Relaxed structures from a DFT study of the intrinsic stacking fault on (111) in a random zinc-blende ZnSe0.75Te0.25 alloy

They can include metastable forms and reference structures, such as a clean host or a free molecule. Learned potentials proposed many of the starting structures, and made any amorphous part.

The alloy (54 Se, 18 Te and 72 Zn atoms), relaxed in r2SCAN:
144
Lattice="12.259 -7.0777 0 0 14.1555 0 2.0432 1.1796 20.0435" pbc="T T T"
Zn 2.191 8.341 0.319
Zn 12.167 -2.412 0.379
Zn 5.985 1.229 0.393
Zn 10.236 1.346 0.352
Zn 8.158 4.729 0.388
Zn 12.284 4.724 0.416
Zn 6.168 8.239 0.436
Zn 10.221 8.212 0.404
Zn 4.105 11.804 0.444
Zn 8.161 -2.495 0.49
Zn 2 1.054 0.453
Zn 4.156 4.818 0.472
Se 2.024 1.114 2.915
Se 6.039 1.178 2.851
Te 10.185 1.241 2.948
Se 4.148 4.717 2.937
Se 8.119 4.765 2.853
Se 12.277 4.773 2.888
Se 6.188 8.247 2.919
Se 10.198 8.22 2.881
Te 2.131 8.298 2.929
Se 4.105 11.829 2.922
Se 8.119 -2.422 2.959
Te 12.27 -2.431 2.973
Zn 7.983 2.45 3.645
Zn 10.186 5.874 3.627
Zn 6.117 -1.144 3.712
Zn 4.037 2.346 3.656
Zn 12.24 -4.901 3.807
Zn 10.111 -1.24 3.808
Zn 12.298 2.504 3.842
Zn 6.137 5.924 3.778
Zn 8.198 9.39 3.767
Zn 4.26 9.516 3.787
Zn 2.057 12.962 3.758
Zn 2.166 5.85 3.86
Se 6.126 -1.208 6.191
Se 8.156 9.452 6.242
Se 2.051 12.952 6.235
Se 12.238 -4.725 6.287
Se 10.249 -1.228 6.261
Te 8.126 2.344 6.255
Te 4.021 2.358 6.282
Se 12.364 2.358 6.298
Se 2.053 5.919 6.327
Te 10.211 5.905 6.253
Se 6.075 5.965 6.266
Se 4.142 9.449 6.254
Zn 8.165 -2.344 6.982
Zn 10.332 1.129 6.985
Zn 4.101 11.797 6.99
Zn 12.287 -2.378 7.099
Zn 12.361 4.672 7.138
Zn 2.13 8.265 7.096
Zn 6.141 8.285 7.104
Zn 10.193 8.379 7.12
Zn 6.083 1.034 7.206
Zn 1.909 1.093 7.169
Zn 4.082 4.823 7.189
Zn 8.028 4.783 7.183
Te 8.178 -2.363 9.599
Se 12.337 -2.4 9.595
Se 1.997 1.196 9.644
Te 10.25 1.207 9.595
Se 8.112 4.754 9.636
Se 12.272 4.77 9.597
Se 2.119 8.211 9.582
Se 6.102 8.175 9.585
Se 10.231 8.272 9.579
Te 4.037 11.801 9.614
Se 6.066 1.211 9.67
Se 4.094 4.719 9.659
Zn 10.193 5.912 10.302
Zn 8.075 2.422 10.444
Zn 12.427 2.43 10.351
Zn 2.064 5.883 10.444
Zn 8.133 9.295 10.367
Zn 12.247 -4.717 10.454
Zn 10.37 -1.246 10.488
Zn 4.031 2.37 10.455
Zn 6.108 5.885 10.494
Zn 4.119 9.337 10.498
Zn 1.937 13.063 10.533
Zn 6.103 -1.079 10.558
Se 12.319 -4.699 12.927
Se 10.253 -1.198 12.936
Se 8.088 2.324 12.904
Se 4.074 2.37 12.941
Se 2.086 5.858 12.924
Te 10.212 5.928 12.919
Se 6.07 -1.143 13.002
Te 12.332 2.331 12.951
Se 6.076 5.855 12.965
Se 4.084 9.435 12.971
Te 8.121 9.427 12.969
Se 2.077 13.052 12.998
Zn 10.31 -3.523 13.72
Zn 8.17 -0.036 13.659
Zn 10.109 3.455 13.707
Zn 12.309 -0.147 13.784
Zn 4.086 0.072 13.819
Zn 2.067 3.541 13.766
Zn 6.099 3.513 13.77
Zn 4.081 7.082 13.753
Zn 2.146 10.729 13.824
Zn 6.022 10.692 13.848
Zn 8.043 6.996 13.906
Zn 12.343 7.152 13.852
Se 12.359 -0.064 16.242
Se 2.063 3.533 16.248
Se 6.092 3.548 16.244
Se 4.12 7.088 16.207
Te 10.232 -3.578 16.328
Se 4.042 0.034 16.3
Te 8.119 -0.024 16.269
Te 10.22 3.56 16.311
Se 12.305 7.11 16.317
Se 6.048 10.599 16.33
Se 2.116 10.681 16.28
Se 8.121 7.04 16.363
Zn 2.094 8.292 16.924
Zn 4.078 4.741 16.968
Zn 10.347 1.069 17.065
Zn 2.046 1.219 17.141
Zn 12.386 4.791 17.124
Zn 6.112 8.255 17.118
Zn 8.051 -2.449 17.229
Zn 12.374 -2.344 17.181
Zn 6.006 1.255 17.157
Zn 8.041 4.728 17.2
Zn 10.213 8.11 17.173
Zn 4.097 11.857 17.154
Te 2.087 8.297 19.524
Se 12.228 -2.429 19.643
Se 2.021 1.154 19.618
Se 6.072 1.151 19.63
Te 4.125 4.687 19.585
Se 12.279 4.832 19.601
Se 10.22 8.236 19.642
Se 6.211 8.286 19.596
Se 4.119 11.869 19.618
Te 10.191 1.148 19.657
Se 8.151 4.751 19.661
Se 8.141 11.751 19.697

The alloy (54 Se, 18 Te and 72 Zn atoms), relaxed in r2SCAN:
144
Lattice="12.259 -7.0777 0 0 14.1555 0 -2.0432 1.1796 20.0443" pbc="T T T"
Zn 10.234 1.336 0.342
Zn 2.19 8.345 0.316
Zn 4.105 -2.352 0.441
Zn 12.158 -2.407 0.396
Zn 1.991 1.054 0.444
Zn 5.987 1.228 0.407
Zn 8.155 4.725 0.384
Zn 6.17 8.242 0.446
Zn 10.218 8.216 0.398
Zn 0.023 11.797 0.415
Zn 8.168 -2.495 0.488
Zn 4.155 4.824 0.464
Se 8.119 4.765 2.847
Se 4.111 -2.328 2.918
Se 2.012 1.116 2.902
Se 6.053 1.177 2.867
Te 10.188 1.217 2.938
Se 4.15 4.727 2.926
Se 10.196 8.234 2.873
Te 2.13 8.3 2.925
Se 6.196 8.255 2.933
Se 0.016 11.844 2.885
Se 8.139 -2.422 2.959
Te -0.006 4.651 2.995
Zn 4.029 2.35 3.62
Zn 8.015 2.453 3.65
Zn 10.184 5.888 3.599
Zn 2.061 -1.191 3.74
Zn 6.136 -1.165 3.701
Zn -0.023 2.178 3.819
Zn 2.161 5.85 3.847
Zn 6.141 5.928 3.78
Zn 8.206 9.405 3.785
Zn 4.256 9.514 3.794
Zn 0.023 9.564 3.831
Zn 10.103 -1.237 3.876
Se 6.161 -1.264 6.178
Te 4.002 2.359 6.235
Te 10.214 5.934 6.216
Se 2.056 12.955 6.214
Se 8.177 -4.684 6.269
Se 10.227 -1.218 6.344
Se -0.035 2.352 6.305
Te 8.179 2.357 6.262
Se 2.035 5.914 6.312
Se 6.082 5.972 6.269
Se 0.076 9.407 6.287
Se 4.122 9.44 6.262
Zn 4.102 -2.353 6.975
Zn 6.09 1.016 7.034
Zn 0.09 11.734 7.044
Zn 8.175 -2.362 7.124
Zn 10.345 1.128 7.135
Zn 0.021 4.695 7.122
Zn 4.07 4.822 7.146
Zn 2.094 8.253 7.088
Zn 6.156 8.309 7.086
Zn 10.189 -5.786 7.172
Zn 1.903 1.094 7.165
Zn 8.059 4.808 7.171
Se 10.189 -5.839 9.646
Te 4.096 -2.361 9.593
Se 8.237 -2.393 9.61
Se 10.297 1.124 9.609
Se 1.965 1.221 9.642
Te 6.136 1.184 9.628
Se 0.011 4.701 9.614
Se 4.053 4.754 9.611
Se 8.152 4.79 9.622
Se 2.025 8.173 9.576
Se 6.161 8.259 9.555
Te -0.042 11.791 9.653
Zn 8.324 2.429 10.331
Zn 6.093 5.925 10.345
Zn 4.063 9.29 10.345
Zn 10.247 -1.213 10.438
Zn 3.972 2.427 10.44
Zn 6.273 -1.259 10.527
Zn -0.043 2.385 10.478
Zn 2.029 5.872 10.453
Zn 10.104 6.008 10.504
Zn 0.044 9.323 10.516
Zn 8.16 9.441 10.454
Zn 2.025 -1.065 10.551
Se 8.229 -4.701 12.928
Se 10.263 -1.227 12.919
Se 3.991 2.33 12.903
Te 8.241 2.332 12.939
Se 1.989 5.851 12.938
Te 6.117 5.933 12.948
Se 6.164 -1.203 12.964
Se 1.987 -1.137 12.998
Se -0.01 2.373 12.955
Se 10.247 5.981 12.981
Se 0 9.43 12.984
Te 4.036 9.426 12.954
Zn 6.22 -3.532 13.729
Zn 4.079 -0.029 13.665
Zn 6.019 3.451 13.705
Zn 0.001 7.073 13.75
Zn 10.236 -3.539 13.769
Zn 8.229 -0.145 13.778
Zn -0.002 0.071 13.817
Zn 2.012 3.522 13.779
Zn 10.315 3.656 13.812
Zn 1.942 10.696 13.84
Zn 3.94 7.001 13.907
Zn 8.26 7.152 13.855
Se 8.278 -0.062 16.237
Se 0.039 7.086 16.204
Se 10.238 -3.546 16.25
Se -0.042 0.034 16.298
Te 4.032 -0.023 16.274
Se 2.004 3.551 16.252
Te 6.135 3.557 16.311
Se 10.29 3.604 16.272
Se 8.22 7.108 16.319
Se 1.967 10.601 16.325
Te 6.147 10.575 16.335
Se 4.032 7.04 16.364
Zn 10.273 1.214 16.918
Zn -0.01 4.744 16.976
Zn 10.219 -5.861 17.141
Zn 6.263 1.067 17.063
Zn 8.302 4.788 17.124
Zn 2.028 8.259 17.119
Zn 0.013 11.857 17.148
Zn 8.291 -2.342 17.176
Zn 1.92 1.257 17.162
Zn 3.956 4.727 17.202
Zn 6.125 8.107 17.176
Zn 3.967 11.706 17.233
Te 10.261 1.218 19.52
Se 8.143 -2.427 19.638
Se 1.984 1.154 19.636
Te 0.029 4.694 19.594
Se 8.19 4.826 19.601
Se 6.13 8.235 19.644
Se 10.187 8.227 19.615
Se 2.126 8.293 19.596
Se 0.032 11.87 19.612
Te 6.1 1.145 19.654
Se 4.061 4.748 19.662
Se 4.057 11.752 19.702

The alloy (54 Se, 18 Te and 72 Zn atoms), relaxed in r2SCAN:
144
Lattice="12.259 -7.0777 0 0 14.1555 0 0 -2.3593 20.0439" pbc="T T T"
Zn 10.234 1.342 0.344
Zn 2.189 8.342 0.319
Zn 12.156 -2.414 0.385
Zn 4.102 -2.346 0.437
Zn 5.988 1.228 0.405
Zn 8.161 4.724 0.392
Zn 6.166 8.237 0.435
Zn 10.221 8.207 0.391
Zn 0.029 11.802 0.419
Zn 8.159 -2.489 0.497
Zn 1.994 1.047 0.462
Zn 4.155 4.816 0.456
Se 10.206 -5.939 2.865
Se 4.099 -2.309 2.914
Se 2.019 1.102 2.926
Se 6.048 1.175 2.866
Te 10.181 1.236 2.94
Se 4.15 4.713 2.916
Se 8.127 4.759 2.858
Te 2.125 8.307 2.928
Se 6.187 8.253 2.916
Se 0.025 11.859 2.892
Se 8.122 -2.404 2.97
Te 12.254 -2.434 2.98
Zn 4.035 2.342 3.64
Zn 10.193 5.879 3.627
Zn 8.215 -4.758 3.733
Zn 6.107 -1.152 3.733
Zn 7.995 2.446 3.666
Zn 12.24 -4.905 3.815
Zn 2.06 -1.201 3.801
Zn 10.114 -1.224 3.849
Zn 2.166 5.843 3.821
Zn 6.139 5.919 3.76
Zn 4.257 9.542 3.768
Zn 0.016 9.588 3.831
Se 8.201 -4.699 6.199
Se 6.107 -1.232 6.218
Se 6.076 5.96 6.242
Se 4.131 9.491 6.231
Se 12.237 -4.733 6.298
Se 2.053 -1.225 6.292
Se 10.255 -1.198 6.308
Te 4.013 2.347 6.26
Te 8.141 2.339 6.284
Se 2.054 5.917 6.28
Te 10.229 5.916 6.253
Se 0.066 9.449 6.285
Zn 8.167 -2.361 6.971
Zn 2.109 8.278 6.981
Zn 6.158 8.317 6.982
Zn 4.094 -2.361 7.121
Zn 10.341 1.152 7.107
Zn 0.045 4.696 7.088
Zn 4.07 4.815 7.149
Zn 10.197 -5.784 7.16
Zn 6.074 1.027 7.177
Zn 1.911 1.089 7.18
Zn 8.047 4.803 7.162
Zn 0.084 11.735 7.186
Se 10.278 -5.913 9.634
Se 4.034 -2.297 9.612
Te 8.181 -2.326 9.582
Se 6.08 1.172 9.63
Se 10.241 1.231 9.578
Se 4.058 4.642 9.616
Se 0.069 4.664 9.577
Se 8.175 4.722 9.61
Te 2.012 8.259 9.609
Te 6.149 8.254 9.598
Se 2.018 1.147 9.651
Se 12.25 4.747 9.655
Zn 10.373 -1.111 10.329
Zn 8.153 2.349 10.297
Zn 4.057 2.317 10.446
Zn 6.089 5.762 10.394
Zn 10.211 5.901 10.436
Zn 8.312 -4.765 10.516
Zn 2.01 -1.175 10.486
Zn 6.024 -1.13 10.479
Zn 0.017 2.346 10.462
Zn 12.167 2.444 10.518
Zn 2.066 5.799 10.504
Zn 4.074 9.565 10.519
Se 6.041 -1.221 12.927
Te 10.284 -1.212 12.935
Se 0.046 2.319 12.936
Se 4.031 2.309 12.936
Te 8.168 2.382 12.915
Se 10.279 5.914 12.917
Se 8.206 -4.732 12.957
Se 2.039 -1.174 12.96
Se 2.037 5.896 12.975
Te 6.077 5.892 12.988
Se 0.035 9.51 12.988
Se 4.028 9.48 12.975
Zn 6.116 -3.582 13.673
Zn 8.068 -0.088 13.709
Zn 8.275 7.092 13.722
Zn 10.268 -3.682 13.788
Zn 0.024 -0.002 13.766
Zn 4.057 -0.019 13.781
Zn 2.048 3.54 13.751
Zn 10.3 3.61 13.844
Zn 0.095 7.188 13.819
Zn 3.974 7.165 13.84
Zn 2.045 10.679 13.819
Zn 5.994 3.449 13.895
Se 10.318 -3.599 16.244
Se 0.019 -0.005 16.249
Se 2.081 3.549 16.206
Te 6.071 -3.563 16.279
Se 4.049 0.015 16.253
Te 8.18 0.022 16.312
Se 10.262 3.571 16.311
Te 8.191 7.039 16.331
Se 0.071 7.142 16.276
Se 4.005 7.066 16.325
Se 2.001 10.649 16.298
Se 6.077 3.499 16.356
Zn 0.055 4.754 16.922
Zn 2.032 1.203 16.975
Zn 8.303 -2.469 17.064
Zn 10.345 1.254 17.125
Zn 4.072 4.72 17.113
Zn 0.004 11.835 17.135
Zn 10.331 -5.881 17.182
Zn 3.96 -2.279 17.162
Zn 6.002 1.19 17.203
Zn 8.168 4.568 17.169
Zn 6.008 8.166 17.234
Zn 2.053 8.318 17.152
Te 0.044 4.754 19.524
Se 10.177 -5.969 19.643
Se 4.027 -2.382 19.634
Te 2.072 1.144 19.593
Se 10.239 1.292 19.603
Se 4.165 4.748 19.59
Se 8.173 4.691 19.639
Se 12.237 4.688 19.611
Se 2.075 8.329 19.615
Te 8.145 -2.392 19.654
Se 6.11 1.208 19.663
Se 6.097 8.213 19.703

The alloy (54 Se, 18 Te and 72 Zn atoms), relaxed in r2SCAN:
144
Lattice="12.259 -7.0777 0 0 14.1555 0 -2.0432 1.1796 20.0444" pbc="T T T"
Zn 10.229 1.332 0.345
Zn 2.18 8.339 0.318
Zn 4.102 -2.353 0.424
Zn 12.161 -2.413 0.385
Zn 5.987 1.23 0.406
Zn 8.163 4.732 0.389
Zn 6.172 8.24 0.428
Zn 10.226 8.21 0.399
Zn 0.03 11.795 0.426
Zn 8.161 -2.496 0.492
Zn 1.998 1.056 0.458
Zn 4.156 4.827 0.485
Se 4.1 -2.329 2.899
Se 2.027 1.119 2.919
Se 6.049 1.183 2.866
Te 10.168 1.212 2.939
Se 4.148 4.736 2.949
Se 8.132 4.778 2.854
Se 10.212 8.221 2.876
Te 2.109 8.299 2.927
Se 6.195 8.256 2.91
Se 0.032 11.841 2.898
Se 8.115 -2.423 2.964
Te -0.007 4.645 2.982
Zn 4.041 2.359 3.642
Zn 8.003 2.467 3.646
Zn 10.21 5.877 3.619
Zn 6.104 -1.156 3.699
Zn 10.097 -1.254 3.847
Zn 2.075 -1.187 3.758
Zn -0.01 2.179 3.817
Zn 2.143 5.851 3.85
Zn 6.15 5.939 3.773
Zn 8.215 9.39 3.753
Zn 4.251 9.513 3.752
Zn -0.005 9.56 3.832
Se 8.199 -4.71 6.222
Se 2.075 -1.196 6.232
Se 6.097 -1.233 6.17
Te 8.157 2.366 6.249
Te 10.254 5.924 6.239
Se 4.12 9.438 6.206
Se 10.225 -1.244 6.302
Se -0.014 2.348 6.294
Te 4.033 2.366 6.259
Se 2.02 5.922 6.31
Se 6.11 5.99 6.254
Se 0.044 9.402 6.282
Zn 8.135 -0.148 6.993
Zn 2.077 10.608 6.962
Zn 6.154 10.599 6.958
Zn 10.215 -3.583 7.118
Zn 4.107 -0.114 7.132
Zn -0.02 7.069 7.115
Zn 4.056 7.108 7.054
Zn 8.114 7.155 7.128
Zn 0.131 0.049 7.161
Zn 10.339 3.489 7.171
Zn 1.919 3.608 7.158
Zn 6.101 3.693 7.154
Se 4.052 6.998 9.524
Se 10.285 -3.585 9.607
Se 0.014 0.046 9.634
Se 4.046 0.04 9.618
Te 8.184 -0.008 9.593
Se 2.011 3.559 9.631
Se 6.084 3.609 9.601
Se 10.231 3.586 9.632
Se 0.001 7.05 9.622
Se 8.212 7.069 9.599
Te 1.988 10.622 9.573
Te 6.168 10.574 9.576
Zn 8.153 2.499 10.334
Zn 6.128 5.956 10.339
Zn 4.064 2.402 10.393
Zn 2.037 5.893 10.449
Zn 10.253 5.924 10.444
Zn 4.059 9.275 10.383
Zn 8.316 -4.781 10.487
Zn 10.308 -1.276 10.485
Zn 2.021 -1.082 10.495
Zn 6.019 -1.136 10.512
Zn 0.029 2.361 10.479
Zn -0.116 9.371 10.512
Se 4.011 2.322 12.872
Te 8.202 2.339 12.946
Se 2.002 5.862 12.939
Te 6.129 5.942 12.949
Se 10.274 5.963 12.942
Se 8.271 -4.708 12.957
Se 6.115 -1.186 12.956
Se 10.271 -1.239 12.959
Se 0.011 2.366 12.961
Se -0.033 9.439 12.983
Te 4.032 9.427 12.985
Se 1.98 13.007 12.959
Zn 6.234 -3.528 13.707
Zn 4.047 -0.024 13.677
Zn 6 3.464 13.735
Zn 10.267 -3.548 13.808
Zn 8.206 -0.147 13.757
Zn 0.007 0.058 13.811
Zn 2.036 3.523 13.759
Zn 10.289 3.656 13.815
Zn 0.007 7.08 13.754
Zn 8.29 7.137 13.847
Zn 1.923 10.697 13.836
Zn 3.952 7 13.924
Se 8.267 -0.065 16.224
Se 2.012 3.555 16.24
Se 0.039 7.091 16.208
Se 10.247 -3.547 16.28
Se -0.041 0.03 16.292
Te 4.017 -0.019 16.278
Te 6.125 3.564 16.332
Se 10.276 3.603 16.272
Se 8.232 7.103 16.315
Se 1.958 10.602 16.321
Te 6.152 10.58 16.32
Se 4.034 7.044 16.376
Zn 10.262 1.211 16.911
Zn 0.004 4.747 16.98
Zn 10.226 -5.867 17.149
Zn 6.256 1.065 17.058
Zn 8.298 4.789 17.137
Zn 2.025 8.263 17.124
Zn 0.004 11.854 17.145
Zn 8.289 -2.34 17.181
Zn 1.911 1.266 17.162
Zn 3.949 4.733 17.22
Zn 6.137 8.112 17.164
Zn 3.965 11.704 17.219
Te 10.254 1.213 19.513
Se 8.139 -2.43 19.642
Se 1.984 1.158 19.634
Te 0.04 4.692 19.598
Se 8.195 4.826 19.613
Se 6.139 8.236 19.634
Se 10.198 8.223 19.624
Se 2.121 8.291 19.601
Se 0.029 11.863 19.609
Te 6.097 1.141 19.651
Se 4.063 4.755 19.679
Se 4.057 11.75 19.689

The alloy (54 Se, 18 Te and 72 Zn atoms), relaxed in r2SCAN:
144
Lattice="12.259 -7.0777 0 0 14.1555 0 0 -2.3593 20.0442" pbc="T T T"
Zn 10.228 1.337 0.342
Zn 2.182 8.34 0.321
Zn 10.225 -5.946 0.403
Zn 4.1 -2.351 0.425
Zn 12.16 -2.411 0.397
Zn 2.001 1.054 0.448
Zn 5.984 1.233 0.402
Zn 8.162 4.736 0.388
Zn 6.171 8.239 0.429
Zn 0.029 11.799 0.424
Zn 8.159 -2.493 0.496
Zn 4.157 4.823 0.481
Se 10.212 -5.935 2.88
Se 4.1 -2.332 2.9
Se 2.031 1.112 2.911
Se 6.049 1.18 2.863
Te 10.172 1.214 2.937
Se 4.152 4.73 2.945
Se 8.131 4.781 2.853
Te 2.111 8.296 2.93
Se 6.193 8.253 2.911
Se 0.032 11.845 2.897
Se 8.116 -2.423 2.967
Te 12.255 -2.433 2.992
Zn 4.041 2.355 3.639
Zn 8.003 2.468 3.635
Zn 10.209 5.878 3.622
Zn 6.102 -1.159 3.7
Zn 12.257 -4.904 3.813
Zn 8.21 -4.767 3.755
Zn 10.097 -1.25 3.847
Zn 2.076 -1.191 3.763
Zn 6.148 5.939 3.778
Zn 4.251 9.511 3.756
Zn 0 9.566 3.829
Zn 2.153 5.847 3.853
Se 8.184 -4.714 6.225
Se 2.077 -1.201 6.239
Se 6.089 -1.238 6.172
Te 8.154 2.375 6.236
Te 10.253 5.927 6.242
Se 4.117 9.438 6.211
Se 10.219 -1.238 6.299
Se -0.001 2.344 6.289
Te 4.029 2.366 6.255
Se 2.034 5.92 6.314
Se 6.1 5.995 6.261
Se 0.054 9.417 6.279
Zn 6.14 -3.559 6.977
Zn 8.121 -0.136 6.98
Zn 2.088 10.608 6.992
Zn 10.217 -3.596 7.079
Zn 4.105 -0.109 7.133
Zn 12.249 -0.001 7.081
Zn 6.094 3.694 7.143
Zn 4.054 7.121 7.084
Zn 8.109 7.148 7.133
Zn 0.136 0.046 7.163
Zn 10.339 3.486 7.162
Zn 1.925 3.61 7.176
Te 6.146 -3.584 9.602
Se 10.289 -3.614 9.556
Se 0.029 0.032 9.636
Te 8.157 0.007 9.577
Se 4.041 0.058 9.619
Se 6.07 3.605 9.59
Se 10.232 3.57 9.623
Se 4.052 7.032 9.562
Se 8.205 7.049 9.604
Se 0.019 7.067 9.574
Te 2.008 10.624 9.612
Se 2.023 3.566 9.655
Zn 10.315 -1.281 10.334
Zn 8.14 2.517 10.335
Zn 6.112 5.935 10.346
Zn 8.314 -4.784 10.45
Zn 4.075 2.402 10.439
Zn 10.264 5.906 10.425
Zn 2.044 -1.072 10.525
Zn 5.999 -1.127 10.514
Zn 12.147 2.292 10.507
Zn 0.032 2.352 10.464
Zn 2.032 5.911 10.455
Zn 4.056 9.286 10.515
Se 8.213 -4.738 12.911
Te 10.267 -1.241 12.946
Se 0.046 2.317 12.942
Se 4.04 2.327 12.933
Te 8.161 2.407 12.949
Se 2.035 5.923 12.945
Se 10.298 5.916 12.916
Se 2.047 -1.16 12.994
Se 6.031 -1.222 12.959
Te 6.079 5.929 12.957
Se 4.024 9.429 12.972
Se 0.027 9.478 12.981
Zn 6.116 -3.606 13.648
Zn 8.064 -0.081 13.716
Zn 2.047 3.562 13.725
Zn 8.288 7.097 13.71
Zn 10.259 -3.702 13.802
Zn 0.027 0.004 13.791
Zn 4.062 0.003 13.804
Zn 10.311 3.612 13.848
Zn 0.084 7.167 13.824
Zn 2.045 10.661 13.792
Zn 5.989 3.488 13.894
Zn 3.97 7.147 13.878
Se 2.08 3.555 16.188
Te 6.069 -3.573 16.259
Se 10.31 -3.61 16.253
Se 0.023 -0.004 16.269
Se 4.051 0.024 16.269
Te 8.178 0.024 16.32
Se 10.272 3.57 16.315
Te 8.197 7.041 16.32
Se 0.064 7.132 16.278
Se 4.002 7.055 16.346
Se 2.002 10.643 16.282
Se 6.075 3.514 16.356
Zn 0.051 4.744 16.921
Zn 2.033 1.217 16.979
Zn 8.293 -2.473 17.059
Zn 3.962 -2.284 17.149
Zn 10.345 1.253 17.132
Zn 4.064 4.712 17.128
Zn 2.045 8.316 17.148
Zn 0.012 11.83 17.141
Zn 10.33 -5.887 17.196
Zn 6.004 1.204 17.208
Zn 8.175 4.573 17.163
Zn 6.013 8.163 17.228
Te 0.04 4.752 19.521
Se 4.03 -2.384 19.623
Te 2.077 1.157 19.598
Se 10.238 1.292 19.609
Se 4.163 4.749 19.602
Se 8.18 4.7 19.633
Se 12.24 4.688 19.618
Se 2.07 8.326 19.612
Se 10.181 -5.969 19.654
Te 8.137 -2.395 19.651
Se 6.109 1.219 19.67
Se 6.1 8.212 19.695

The alloy (54 Se, 18 Te and 72 Zn atoms), relaxed in r2SCAN:
144
Lattice="12.259 -7.0777 0 0 14.1555 0 2.0432 1.1796 20.0437" pbc="T T T"
Zn 10.224 1.337 0.349
Zn 2.18 8.338 0.316
Zn 12.161 -2.407 0.397
Zn 5.983 1.232 0.401
Zn 8.159 4.733 0.392
Zn 12.289 4.719 0.423
Zn 6.169 8.238 0.429
Zn 10.225 8.211 0.404
Zn 4.101 11.801 0.424
Zn 8.158 -2.495 0.491
Zn 2.002 1.054 0.454
Zn 4.152 4.823 0.478
Se 2.036 1.119 2.917
Se 6.047 1.181 2.86
Te 10.168 1.221 2.946
Se 4.148 4.731 2.942
Se 8.13 4.779 2.858
Se 12.294 4.767 2.895
Se 10.213 8.224 2.879
Te 2.109 8.297 2.925
Se 6.197 8.251 2.911
Se 4.106 11.822 2.9
Se 8.114 -2.422 2.961
Te 12.257 -2.421 2.994
Zn 7.994 2.466 3.644
Zn 10.211 5.879 3.618
Zn 6.106 -1.154 3.701
Zn 4.047 2.36 3.65
Zn 4.251 9.504 3.749
Zn 12.256 -4.895 3.805
Zn 10.09 -1.248 3.843
Zn 12.261 2.489 3.836
Zn 6.141 5.934 3.776
Zn 8.213 9.392 3.756
Zn 2.081 12.966 3.753
Zn 2.159 5.854 3.861
Se 6.097 -1.225 6.173
Te 8.13 2.364 6.247
Te 10.25 5.927 6.236
Se 4.117 9.421 6.204
Se 8.184 9.448 6.223
Se 2.086 12.956 6.225
Se 12.254 -4.725 6.28
Se 10.206 -1.238 6.296
Se 12.314 2.331 6.285
Te 4.045 2.373 6.27
Se 2.049 5.924 6.323
Se 6.085 5.977 6.261
Zn 6.128 10.605 6.947
Zn 8.125 -0.136 7.023
Zn 2.1 10.61 6.976
Zn 10.219 -3.584 7.091
Zn 4.107 -0.106 7.134
Zn 12.244 -0.025 7.067
Zn 10.317 3.474 7.134
Zn 4.069 7.116 7.129
Zn 8.083 7.143 7.097
Zn 12.405 7.129 7.133
Zn 1.928 3.606 7.162
Zn 6.103 3.698 7.21
Se 10.294 -3.597 9.573
Se 12.274 -0.068 9.553
Te 8.162 -0.001 9.636
Se 4.047 0.062 9.622
Se 2.034 3.554 9.635
Se 10.194 3.556 9.587
Se 4.082 7.031 9.624
Se 8.161 7.044 9.558
Se 12.298 7.119 9.599
Te 2.028 10.632 9.59
Te 6.129 10.594 9.562
Se 6.09 3.618 9.668
Zn 12.145 2.265 10.347
Zn 10.244 5.925 10.291
Zn 10.315 -1.28 10.435
Zn 4.075 2.401 10.449
Zn 8.144 2.496 10.441
Zn 2.045 5.887 10.445
Zn 8.289 9.366 10.356
Zn 12.302 -4.725 10.453
Zn 5.982 -1.14 10.543
Zn 6.134 5.94 10.485
Zn 4.076 9.312 10.542
Zn 2.042 13.093 10.519
Se 12.338 -4.703 12.932
Se 10.246 -1.21 12.901
Se 8.094 2.338 12.907
Se 4.091 2.372 12.943
Se 2.086 5.858 12.93
Te 10.221 5.929 12.917
Se 6.045 -1.155 12.993
Te 12.274 2.295 12.954
Se 6.088 5.876 12.963
Se 4.074 9.435 13.005
Te 8.144 9.447 12.965
Se 2.092 13.052 12.991
Zn 8.161 -0.042 13.624
Zn 10.332 -3.52 13.728
Zn 10.094 3.465 13.745
Zn 12.292 -0.172 13.794
Zn 4.086 0.075 13.836
Zn 2.082 3.54 13.77
Zn 6.109 3.53 13.769
Zn 4.083 7.078 13.764
Zn 12.353 7.149 13.849
Zn 2.11 10.716 13.795
Zn 8.059 7.014 13.903
Zn 6.025 10.69 13.854
Se 12.354 -0.072 16.246
Te 8.115 -0.026 16.242
Se 6.095 3.556 16.247
Se 4.12 7.086 16.216
Te 10.243 -3.573 16.333
Se 4.045 0.035 16.308
Se 2.07 3.533 16.255
Te 10.217 3.568 16.339
Se 12.312 7.109 16.316
Se 6.052 10.598 16.332
Se 2.1 10.677 16.261
Se 8.126 7.048 16.361
Zn 2.089 8.291 16.918
Zn 4.081 4.741 16.981
Zn 10.338 1.064 17.058
Zn 2.049 1.22 17.146
Zn 12.389 4.794 17.137
Zn 6.114 8.255 17.121
Zn 4.088 11.849 17.139
Zn 8.056 -2.444 17.222
Zn 12.383 -2.346 17.194
Zn 6.014 1.26 17.153
Zn 8.036 4.739 17.211
Zn 10.22 8.113 17.17
Te 2.077 8.294 19.519
Se 2.023 1.149 19.623
Te 10.179 1.142 19.65
Se 6.073 1.154 19.626
Te 4.119 4.691 19.599
Se 12.279 4.83 19.613
Se 10.223 8.237 19.638
Se 6.206 8.288 19.598
Se 4.113 11.862 19.605
Se 12.228 -2.429 19.653
Se 8.147 4.756 19.672
Se 8.142 11.75 19.69
